Relaxed structures: I-42d ZnGeP2(110) on Pnma YF3(010)

2 cells of ZnGeP2(110) on 3 of YF3(010), with [1-10] along [101]; the film is strained by +2.3% and −1.2% in the plane and −0.2% along its normal. The learned potential PET-MAD placed the film on the substrate, for up to three pairs of terminations. DFT then relaxed up to 6 Å on each side of the interface, with the rest of the substrate held and the rest of the film rigid, and the same atoms of each slab alone.

The interface (108 F, 24 Ge, 48 P, 36 Y and 24 Zn atoms), relaxed in r2SCAN+rVV10:
240
Lattice="4.3396 6.3697 0 -8.6792 6.3697 0 0 0 57.6" pbc="T T F"
F -0.599 1.006 7.174
F -1.571 4.191 7.174
F 2.769 4.191 7.174
F -4.939 7.376 7.174
F -0.599 7.376 7.174
F -1.571 10.561 7.174
Y -1.828 2.375 8.442
F -3.891 3.318 8.398
F 0.448 3.318 8.398
Y -4.68 5.559 8.441
Y -0.341 5.559 8.441
F -6.954 6.501 8.398
F -2.614 6.501 8.398
F 1.725 6.501 8.398
Y -6.168 8.745 8.442
Y -1.828 8.745 8.442
F -3.891 9.688 8.398
Y -4.68 11.929 8.441
F -0.55 1.052 9.758
F -1.62 4.237 9.76
F 2.72 4.237 9.76
F -4.889 7.422 9.758
F -0.55 7.422 9.758
F -1.62 10.607 9.76
F -2.689 2.14 10.593
F -3.819 5.327 10.593
F 0.52 5.327 10.593
F -7.028 8.51 10.593
F -2.689 8.51 10.593
F -3.819 11.697 10.593
Y 0.273 0.836 11.885
F -0.369 3.051 11.894
Y -2.446 4.021 11.885
Y 1.893 4.021 11.885
F -6.138 6.234 11.894
F -1.799 6.234 11.894
F 2.541 6.234 11.894
Y -4.067 7.206 11.885
Y 0.272 7.206 11.885
F -4.709 9.421 11.894
F -0.369 9.421 11.894
Y -2.447 10.391 11.885
F -2.68 2.127 13.173
F -3.829 5.311 13.173
F 0.511 5.311 13.173
F -7.02 8.496 13.173
F -2.68 8.496 13.173
F -3.829 11.681 13.173
F -0.511 1.058 14.036
F -1.659 4.243 14.036
F 2.68 4.243 14.036
F -4.85 7.428 14.036
F -0.511 7.428 14.036
F -1.659 10.613 14.036
Y -1.898 2.351 15.313
F -3.97 3.319 15.313
F 0.369 3.319 15.313
Y -4.611 5.535 15.313
Y -0.272 5.535 15.313
F -6.879 6.504 15.313
F -2.539 6.504 15.313
F 1.801 6.504 15.313
Y -6.238 8.72 15.313
Y -1.898 8.72 15.313
F -3.97 9.689 15.313
Y -4.611 11.905 15.313
F -0.511 1.058 16.591
F -1.659 4.243 16.591
F 2.68 4.243 16.591
F -4.85 7.428 16.591
F -0.511 7.428 16.591
F -1.659 10.613 16.591
F -2.68 2.127 17.453
F -3.829 5.311 17.453
F 0.511 5.311 17.453
F -7.02 8.496 17.453
F -2.68 8.496 17.453
F -3.829 11.681 17.453
Y 0.272 0.834 18.731
F -0.369 3.051 18.731
Y -2.441 4.019 18.731
Y 1.898 4.019 18.731
F -6.14 6.235 18.731
F -1.801 6.235 18.731
F 2.539 6.235 18.731
Y -4.068 7.204 18.731
Y 0.272 7.204 18.731
F -4.709 9.42 18.731
F -0.369 9.42 18.731
Y -2.441 10.389 18.731
F -2.68 2.127 20.008
F -3.829 5.311 20.008
F 0.511 5.311 20.008
F -7.02 8.496 20.008
F -2.68 8.496 20.008
F -3.829 11.681 20.008
F -0.511 1.058 20.871
F -1.659 4.243 20.871
F 2.68 4.243 20.871
F -4.85 7.428 20.871
F -0.511 7.428 20.871
F -1.659 10.613 20.871
Y -1.888 2.333 22.126
F -3.961 3.325 22.147
F 0.357 3.306 22.141
Y -0.282 5.525 22.13
F -6.876 6.508 22.135
F 1.783 6.493 22.123
Y -1.886 8.747 22.135
F -3.957 9.696 22.132
Y -4.595 5.551 22.166
F -2.549 6.515 22.156
Y -6.249 8.72 22.177
Y -4.612 11.887 22.163
F -0.561 1.002 23.437
F -1.676 4.217 23.433
F -0.565 7.402 23.432
F -1.601 10.651 23.424
F 2.715 4.2 23.476
F -4.854 7.428 23.468
F -2.688 2.054 24.217
F 0.507 5.261 24.214
F -2.707 8.619 24.246
F -7.11 8.434 24.28
F -3.694 11.744 24.296
F -3.785 5.342 24.405
Y -2.462 3.894 25.548
Y 0.261 7.137 25.511
F -0.313 9.458 25.526
Y 0.126 0.759 25.619
F -0.437 2.985 25.604
F 2.519 6.069 25.604
Y -3.966 7.375 25.584
Y -2.317 10.5 25.613
Y 1.733 3.911 25.674
F -1.933 6.315 25.713
F -4.87 9.42 25.68
F -5.737 6.131 25.873
F 0.314 5.375 26.683
F 1.588 8.351 26.718
F -7.092 8.248 26.769
F -2.67 8.735 26.756
F -3.692 11.713 26.83
F -2.002 4.343 27.649
P -5.037 3.891 28.691
P 1.694 3.886 28.793
P -0.599 0.638 28.934
P -2.909 6.953 28.906
Ge -2.985 4.655 29.233
Zn -7.195 8.028 29.34
Zn -0.843 8.052 29.324
Ge -5.083 11.128 29.455
Zn -5.863 4.548 30.804
Zn 0.603 4.632 30.801
Ge -1.635 1.454 30.852
P -1.596 3.792 30.866
P -5.961 6.919 30.946
P 0.528 6.995 30.889
Ge -3.817 7.767 30.885
P -3.717 10.122 30.956
P -0.568 0.624 32.78
P -4.861 3.755 32.815
P 1.612 3.758 32.797
Zn -2.67 4.608 32.815
P -2.708 6.979 32.794
Ge -7.058 7.764 32.824
Ge -0.53 7.774 32.824
Zn -4.883 10.996 32.844
Zn -1.603 1.413 34.728
P -1.611 3.791 34.741
Ge -5.947 4.587 34.725
Ge 0.563 4.587 34.725
P -5.963 6.943 34.709
P 0.546 6.943 34.709
Zn -3.773 7.783 34.728
P -3.78 10.161 34.741
P -4.864 3.789 36.628
P 1.645 3.789 36.628
Ge -2.692 4.589 36.644
Zn -7.027 7.782 36.64
Zn -0.518 7.782 36.64
Ge -4.862 10.958 36.644
P -0.54 0.575 36.66
P -2.709 6.945 36.66
P -1.623 3.758 38.542
P -3.793 10.128 38.542
Ge -1.607 1.402 38.558
Zn -5.943 4.598 38.561
Zn 0.567 4.598 38.561
P -5.95 6.976 38.574
P 0.559 6.976 38.574
Ge -3.777 7.772 38.558
P -0.525 0.604 40.461
P -4.879 3.76 40.492
P 1.63 3.76 40.492
Zn -2.688 4.597 40.473
P -2.694 6.974 40.461
Ge -7.032 7.774 40.477
Ge -0.522 7.773 40.477
Zn -4.857 10.967 40.473
Zn -1.603 1.413 42.394
P -1.611 3.791 42.407
Ge -5.947 4.587 42.391
Ge 0.563 4.587 42.391
P -5.963 6.943 42.375
P 0.546 6.943 42.375
Zn -3.773 7.783 42.394
P -3.78 10.161 42.407
P -0.54 0.575 44.325
P -4.864 3.789 44.294
P 1.645 3.789 44.294
Ge -2.692 4.589 44.309
P -2.709 6.945 44.325
Zn -7.027 7.782 44.306
Zn -0.518 7.782 44.306
Ge -4.862 10.958 44.309
Ge -1.617 1.399 46.216
P -1.63 3.762 46.227
Zn -5.943 4.615 46.211
Zn 0.567 4.615 46.211
P -5.971 6.991 46.236
P 0.538 6.991 46.236
Ge -3.787 7.768 46.216
P -3.8 10.132 46.227
P -0.534 0.588 48.113
P -2.704 6.957 48.113
P -4.858 3.784 48.164
P 1.652 3.784 48.164
Zn -2.644 4.571 48.246
Ge -7.05 7.798 48.169
Ge -0.541 7.798 48.169
Zn -4.814 10.941 48.246
Ge -6.333 4.747 49.65
Ge 0.176 4.747 49.65
Zn -1.846 1.689 49.685
Zn -4.016 8.059 49.685
P -6.102 7.002 50.146
P 0.408 7.002 50.146
P -1.729 3.892 50.378
P -3.899 10.261 50.378

The strained slab of I-42d ZnGeP2(110) alone (24 Ge, 48 P and 24 Zn atoms), relaxed in r2SCAN+rVV10:
96
Lattice="4.3396 6.3697 0 -8.6792 6.3697 0 0 0 35.84" pbc="T T F"
P -5.009 3.841 7.058
P 1.5 3.841 7.058
P -0.703 0.578 7.288
P -2.873 6.948 7.288
Ge -3.108 4.69 7.801
Zn -7.315 8.007 7.767
Zn -0.805 8.007 7.767
Ge -5.278 11.059 7.801
Zn -5.899 4.546 9.193
Zn 0.61 4.546 9.193
Ge -1.641 1.383 9.262
P -1.606 3.74 9.262
P -5.977 6.92 9.32
P 0.532 6.92 9.32
Ge -3.811 7.752 9.262
P -3.776 10.11 9.262
P -0.565 0.58 11.193
P -4.897 3.714 11.204
P 1.612 3.714 11.204
Zn -2.701 4.579 11.221
P -2.734 6.949 11.193
Ge -7.059 7.725 11.227
Ge -0.55 7.726 11.227
Zn -4.871 10.948 11.221
Zn -1.617 1.371 13.13
P -1.625 3.748 13.143
Ge -5.961 4.544 13.126
Ge 0.548 4.544 13.126
P -5.977 6.9 13.11
P 0.532 6.9 13.11
Zn -3.787 7.741 13.13
P -3.795 10.118 13.143
P -4.878 3.747 15.03
P 1.631 3.747 15.03
Ge -2.706 4.546 15.045
Zn -7.041 7.74 15.041
Zn -0.532 7.74 15.041
Ge -4.876 10.916 15.045
P -0.554 0.532 15.061
P -2.724 6.902 15.061
P -1.638 3.715 16.943
P -3.808 10.085 16.943
Ge -1.621 1.359 16.959
Zn -5.957 4.556 16.962
Zn 0.553 4.556 16.962
P -5.965 6.933 16.975
P 0.545 6.933 16.975
Ge -3.791 7.729 16.959
P -0.539 0.562 18.862
P -4.894 3.717 18.894
P 1.616 3.717 18.894
Zn -2.702 4.555 18.874
P -2.709 6.931 18.862
Ge -7.046 7.731 18.878
Ge -0.537 7.731 18.878
Zn -4.872 10.925 18.874
Zn -1.617 1.371 20.795
P -1.625 3.748 20.808
Ge -5.961 4.544 20.792
Ge 0.548 4.544 20.792
P -5.977 6.9 20.776
P 0.532 6.9 20.776
Zn -3.787 7.741 20.795
P -3.795 10.118 20.808
P -0.554 0.532 22.727
P -4.878 3.747 22.695
P 1.631 3.747 22.695
Ge -2.706 4.546 22.711
P -2.724 6.902 22.727
Zn -7.041 7.74 22.707
Zn -0.532 7.74 22.707
Ge -4.876 10.916 22.711
Ge -1.631 1.356 24.617
P -1.644 3.72 24.628
Zn -5.957 4.573 24.612
Zn 0.552 4.573 24.612
P -5.986 6.948 24.637
P 0.524 6.948 24.637
Ge -3.801 7.726 24.617
P -3.814 10.089 24.628
P -0.549 0.545 26.514
P -2.718 6.915 26.514
P -4.872 3.741 26.565
P 1.637 3.741 26.565
Zn -2.658 4.528 26.647
Ge -7.064 7.755 26.57
Ge -0.555 7.755 26.57
Zn -4.828 10.898 26.647
Zn -1.86 1.647 28.086
Ge -6.348 4.704 28.051
Ge 0.162 4.704 28.051
Zn -4.03 8.016 28.086
P -6.116 6.96 28.547
P 0.393 6.96 28.547
P -1.743 3.849 28.779
P -3.913 10.219 28.779
